Relaxed crystal structures

NdMo2Fe10 (Immm), relaxed in r2SCAN:
{"group": "Immm", "cell": {"a": 4.845, "b": 8.617, "c": 8.669}, "sites": [["Nd", "2a", 0, 0, 0], ["Mo", "4i", 0, 0, 0.364], ["Fe", "4g", 0, 0.356, 0], ["Fe", "4h", 0, 0.2908, 0.5], ["Fe", "4j", 0.5, 0, 0.2346], ["Fe", "8k", 0.25, 0.25, 0.25]]}

MoFe4Sb4 (I4/m), relaxed in r2SCAN:
{"group": "I4/m", "cell": {"a": 9.78, "c": 3.666}, "sites": [["Mo", "2a", 0, 0, 0], ["Fe", "8h", 0.3199, 0.4123, 0], ["Sb", "8h", 0.0858, 0.2743, 0]]}

MoFe9Sb3 (Ama2), relaxed in r2SCAN:
{"group": "Ama2", "cell": {"a": 4.174, "b": 18.629, "c": 10.959}, "sites": [["Mo", "4b", 0.25, 0.1699, 0], ["Fe", "4b", 0.25, 0.0542, 0.1372], ["Fe", "4b", 0.25, 0.0545, 0.869], ["Fe", "4b", 0.25, 0.1643, 0.7357], ["Fe", "4b", 0.25, 0.1655, 0.2663], ["Fe", "4b", 0.25, 0.273, 0.8383], ["Fe", "4b", 0.25, 0.2735, 0.1615], ["Fe", "4b", 0.25, 0.3276, 0.3682], ["Fe", "4b", 0.25, 0.3296, 0.6313], ["Fe", "4b", 0.25, 0.4429, 0.5113], ["Sb", "4b", 0.25, 0.2065, 0.5007], ["Sb", "4b", 0.25, 0.4294, 0.205], ["Sb", "4b", 0.25, 0.4294, 0.7976]]}

Li4MoFe8 (I4/m), relaxed in r2SCAN:
{"group": "I4/m", "cell": {"a": 11.17, "c": 2.763}, "sites": [["Mo", "2a", 0, 0, 0], ["Fe", "8h", 0.1921, 0.0226, 0.5], ["Fe", "8h", 0.166, 0.206, 0], ["Li", "8h", 0.382, 0.0999, 0]]}

MoFe6Sb4 (I4/mmm), relaxed in r2SCAN:
{"group": "I4/mmm", "cell": {"a": 13.106, "c": 4.686}, "sites": [["Mo", "4d", 0, 0.5, 0.25], ["Fe", "8i", 0.298, 0, 0], ["Fe", "16l", 0.1583, 0.3982, 0], ["Sb", "8h", 0.1924, 0.1924, 0], ["Sb", "8j", 0.3312, 0.5, 0]]}

MoFe6As4 (I4mm), relaxed in r2SCAN:
{"group": "I4mm", "cell": {"a": 11.43, "c": 5.887}, "sites": [["Mo", "4b", 0, 0.5, 0], ["Fe", "8d", 0.2591, 0, 0.4389], ["Fe", "16e", 0.1282, 0.3458, 0.7603], ["As", "8c", 0.1888, 0.1888, 0.5002], ["As", "8d", 0.2592, 0, 1.0347]]}

MoFe3B4 (Pm), relaxed in r2SCAN:
{"group": "Pm", "cell": {"a": 5.666, "b": 2.978, "c": 4.21, "beta": 90.72}, "sites": [["Mo", "1a", 0.177, 0, 0.125], ["Fe", "1b", 0.335, 0.5, 0.6199], ["Fe", "1b", 0.8108, 0.5, 0.8775], ["Fe", "1a", 0.6735, 0, 0.3892], ["B", "1a", 0.027, 0, 0.6222], ["B", "1b", 0.4752, 0.5, 0.107], ["B", "1b", 0.961, 0.5, 0.4079], ["B", "1a", 0.5406, 0, 0.8961]]}

MoFe4Ge4 (I4/m), relaxed in r2SCAN:
{"group": "I4/m", "cell": {"a": 9.294, "c": 3.111}, "sites": [["Mo", "2a", 0, 0, 0], ["Fe", "8h", 0.3024, 0.3808, 0], ["Ge", "8h", 0.0617, 0.2852, 0]]}

MoFe6Sb4 (I4mm), relaxed in r2SCAN:
{"group": "I4mm", "cell": {"a": 13.012, "c": 4.753}, "sites": [["Mo", "4b", 0, 0.5, 0], ["Fe", "8d", 0.2997, 0, 0.2621], ["Fe", "16e", 0.102, 0.3414, 0.7595], ["Sb", "8c", 0.1927, 0.1927, 0.3984], ["Sb", "8d", 0.1676, 0, 0.8344]]}

MoFe6Sn4 (I4/mmm), relaxed in r2SCAN:
{"group": "I4/mmm", "cell": {"a": 13.005, "c": 4.58}, "sites": [["Mo", "4d", 0, 0.5, 0.25], ["Fe", "8i", 0.2955, 0, 0], ["Fe", "16l", 0.1621, 0.4006, 0], ["Sn", "8h", 0.1875, 0.1875, 0], ["Sn", "8j", 0.3421, 0.5, 0]]}
